Relaxed crystal structures

Ni3AuAs8 (R-3), relaxed in r2SCAN:
{"group": "R-3", "cell": {"a": 8.308, "c": 10.123}, "sites": [["Ni", "9d", 0.5, 0, 0.5], ["Au", "3b", 0, 0, 0.5], ["As", "6c", 0, 0, 0.1218], ["As", "18f", 0.005, 0.2664, 0.367]]}

Cs2NiAs2 (Cmcm), relaxed in r2SCANh:
{"group": "Cmcm", "cell": {"a": 7.209, "b": 14.571, "c": 6.144}, "sites": [["Cs", "4c", 0, 0.4049, 0.25], ["Cs", "4c", 0, 0.7921, 0.25], ["Ni", "4a", 0, 0, 0], ["As", "8g", 0.1663, 0.0897, 0.25]]}

Cs2NiAs2 (P4/mmm), relaxed in r2SCAN:
{"group": "P4/mmm", "cell": {"a": 9.902, "c": 7.304}, "sites": [["Cs", "1b", 0, 0, 0.5], ["Cs", "1c", 0.5, 0.5, 0], ["Cs", "2f", 0, 0.5, 0], ["Cs", "4o", 0.1982, 0.5, 0.5], ["Ni", "4l", 0.1836, 0, 0], ["As", "8r", 0.2033, 0.2033, 0.1656]]}
